Relaxed structures: Fm-3m SrS(100) on I-42d ZnSnSb2(110)

6 cells of SrS(100) on 2 of ZnSnSb2(110), with [011] along [1-10]; the film is strained by +4.3% and −1.3% in the plane and −0.4% along its normal. The learned potential PET-MAD placed the film on the substrate, for up to three pairs of terminations. DFT then relaxed up to 6 Å on each side of the interface, with the rest of the substrate held and the rest of the film rigid, and the same atoms of each slab alone.

The interface (36 S, 40 Sb, 20 Sn, 36 Sr and 20 Zn atoms), relaxed in r2SCAN+rVV10:
152
Lattice="5.1222 7.2678 0 -10.3122 7.2678 0 0 0 51.84" pbc="T T F"
Sb -9.178 6.548 6.795
Sb -1.461 6.548 6.795
Sb -6.647 10.028 6.836
Sb 1.07 10.028 6.836
Sn -1.621 3.931 7.59
Zn -6.886 7.476 7.597
Zn 0.831 7.476 7.597
Sn -4.216 11.199 7.59
Zn -2.51 7.201 9.143
Zn -5.105 14.468 9.143
Sb -5.071 6.464 9.182
Sb 2.646 6.464 9.182
Sn -5.165 3.642 9.279
Sn 2.552 3.642 9.279
Sb -0.058 2.574 9.442
Sb -2.653 9.842 9.442
Sb -1.382 6.269 11.373
Sb -3.977 13.537 11.373
Zn -1.298 3.634 11.51
Sn -6.454 7.268 11.51
Sn 1.264 7.268 11.51
Zn -3.892 10.902 11.51
Sb -3.798 2.823 11.629
Sb -6.394 10.09 11.629
Sb 0.06 2.823 13.614
Sb -2.535 10.09 13.614
Sn 0 0 13.733
Zn -5.156 3.634 13.733
Zn 2.561 3.634 13.733
Sn -2.595 7.268 13.733
Sb -5.233 6.262 13.852
Sb 2.484 6.262 13.852
Sb -6.531 9.896 15.837
Sb 1.187 9.896 15.837
Sn -1.298 3.634 15.956
Zn -6.454 7.268 15.956
Zn 1.264 7.268 15.956
Sn -3.892 10.902 15.956
Sb -8.955 6.457 16.075
Sb -1.238 6.457 16.075
Sb -5.096 6.457 18.06
Sb 2.621 6.457 18.06
Zn 0 0 18.179
Sn -5.156 3.634 18.179
Sn 2.561 3.634 18.179
Zn -2.595 7.268 18.179
Sb -0.077 2.628 18.297
Sb -2.672 9.896 18.297
Sb -1.374 6.262 20.282
Sb -3.969 13.53 20.282
Zn -1.298 3.634 20.401
Sn -6.454 7.268 20.401
Sn 1.264 7.268 20.401
Zn -3.892 10.902 20.401
Sb -3.798 2.823 20.52
Sb -6.394 10.09 20.52
Sb -2.484 10.068 22.443
Sb 0.033 2.834 22.488
Sn -0.024 0.016 22.596
Zn 2.511 3.679 22.567
Sb -5.165 6.204 22.675
Sn -2.538 7.252 22.708
Zn 0.025 10.822 22.73
Sb 2.45 6.295 22.759
Sb -6.529 9.852 24.616
Zn -6.347 7.218 24.726
Sn -3.919 10.931 24.693
Sn -1.362 3.693 24.788
Sb -8.876 6.474 24.874
Zn 1.228 7.221 24.903
Sb 1.152 9.871 24.962
Sb -1.297 6.497 25.194
Sn 2.289 3.909 26.544
Zn 4.793 7.469 26.452
Sb -5.342 6.671 27.007
Sb -2.792 9.915 26.999
Sn -5.399 3.899 27.141
Sb -0.181 2.724 27.18
Sb 2.489 6.568 27.186
Zn -2.822 7.274 27.395
S 0.207 10.712 29.672
S -2.351 7.09 29.813
Sr -1.827 4.039 30.026
Sr 0.697 7.612 30.018
Sr -5.508 6.613 30.179
Sr -8.851 8.931 30.2
S -5.89 9.585 30.216
Sr -2.984 10.235 30.182
Sr -6.293 12.599 30.174
S -3.315 13.198 30.234
S -1.52 1.078 30.274
S 1.054 4.668 30.29
S -2.017 4.122 33.068
S -5.377 6.494 33.122
Sr -2.396 7.117 33.07
S 0.554 7.766 33.063
Sr 3.584 8.341 33.143
Sr -5.87 9.568 33.143
S -2.811 10.133 33.119
Sr 0.162 10.754 33.121
Sr -3.308 13.196 33.146
Sr 1.027 4.705 33.15
S -8.846 8.942 33.17
S -6.288 12.581 33.165
Sr -1.974 4.101 36.118
S 1.025 4.706 36.118
Sr -5.412 6.523 36.118
S -2.413 7.129 36.118
Sr 0.587 7.734 36.118
S 3.586 8.34 36.118
Sr -8.849 8.946 36.118
S -5.85 9.551 36.118
Sr -2.851 10.157 36.118
S 0.149 10.763 36.118
Sr -6.288 12.58 36.118
S -3.289 13.185 36.118
S -1.974 4.101 39.12
Sr 1.025 4.706 39.12
S -5.412 6.523 39.12
Sr -2.413 7.129 39.12
S 0.587 7.734 39.12
Sr 3.586 8.34 39.12
S -8.849 8.946 39.12
Sr -5.85 9.551 39.12
S -2.851 10.157 39.12
Sr 0.149 10.763 39.12
S -6.288 12.58 39.12
Sr -3.289 13.185 39.12
Sr -1.97 4.105 42.126
S 1.025 4.708 42.111
Sr -5.407 6.527 42.126
S -2.412 7.131 42.111
Sr 0.591 7.739 42.126
S 3.586 8.342 42.111
Sr -8.845 8.95 42.126
S -5.85 9.553 42.111
Sr -2.846 10.161 42.126
S 0.149 10.765 42.111
Sr -6.284 12.584 42.126
S -3.289 13.187 42.111
Sr 1.024 4.706 45.047
Sr -2.413 7.129 45.047
Sr 3.585 8.34 45.047
Sr -5.851 9.552 45.047
Sr 0.148 10.763 45.047
Sr -3.29 13.185 45.047
S -1.976 4.1 45.097
S -5.413 6.523 45.097
S 0.585 7.734 45.097
S -8.851 8.945 45.097
S -2.852 10.157 45.097
S -6.289 12.579 45.097

The strained slab of Fm-3m SrS(100) alone (36 S and 36 Sr atoms), relaxed in r2SCAN+rVV10:
72
Lattice="5.1222 7.2678 0 -10.3122 7.2678 0 0 0 28" pbc="T T F"
S 1.026 4.707 6.522
S -2.411 7.131 6.522
S 3.587 8.342 6.52
S -5.849 9.553 6.521
S 0.151 10.764 6.519
S -3.288 13.186 6.521
Sr -1.973 4.102 6.571
Sr -5.409 6.525 6.571
Sr 0.588 7.735 6.571
Sr -8.849 8.946 6.571
Sr -2.848 10.159 6.571
Sr -6.288 12.579 6.571
S -1.974 4.104 9.511
Sr 1.027 4.709 9.493
S -5.411 6.526 9.51
Sr -2.41 7.131 9.493
S 0.587 7.738 9.51
Sr 3.587 8.343 9.493
S -8.849 8.948 9.51
Sr -5.848 9.554 9.493
S -2.85 10.16 9.511
Sr 0.15 10.766 9.493
S -6.289 12.583 9.509
Sr -3.288 13.188 9.494
Sr -1.973 4.103 12.502
S 1.026 4.708 12.502
Sr -5.41 6.525 12.502
S -2.411 7.131 12.502
Sr 0.588 7.736 12.502
S 3.587 8.342 12.502
Sr -8.848 8.948 12.502
S -5.848 9.553 12.502
Sr -2.849 10.159 12.502
S 0.15 10.765 12.502
Sr -6.287 12.582 12.502
S -3.287 13.187 12.502
S -1.973 4.103 15.504
Sr 1.026 4.708 15.504
S -5.41 6.525 15.504
Sr -2.411 7.131 15.504
S 0.588 7.736 15.504
Sr 3.587 8.342 15.504
S -8.848 8.948 15.504
Sr -5.848 9.553 15.504
S -2.849 10.159 15.504
Sr 0.15 10.765 15.504
S -6.287 12.582 15.504
Sr -3.287 13.187 15.504
Sr -1.968 4.107 18.509
S 1.027 4.71 18.495
Sr -5.406 6.529 18.509
S -2.411 7.133 18.495
Sr 0.593 7.74 18.509
S 3.588 8.344 18.495
Sr -8.843 8.952 18.509
S -5.848 9.555 18.495
Sr -2.845 10.163 18.509
S 0.15 10.767 18.495
Sr -6.282 12.586 18.509
S -3.287 13.189 18.495
Sr 1.026 4.708 21.431
Sr -2.412 7.131 21.431
Sr 3.587 8.342 21.431
Sr -5.849 9.553 21.431
Sr 0.149 10.765 21.431
Sr -3.288 13.187 21.431
S -1.974 4.102 21.481
S -5.412 6.525 21.481
S 0.587 7.736 21.481
S -8.849 8.947 21.481
S -2.851 10.159 21.481
S -6.288 12.581 21.481
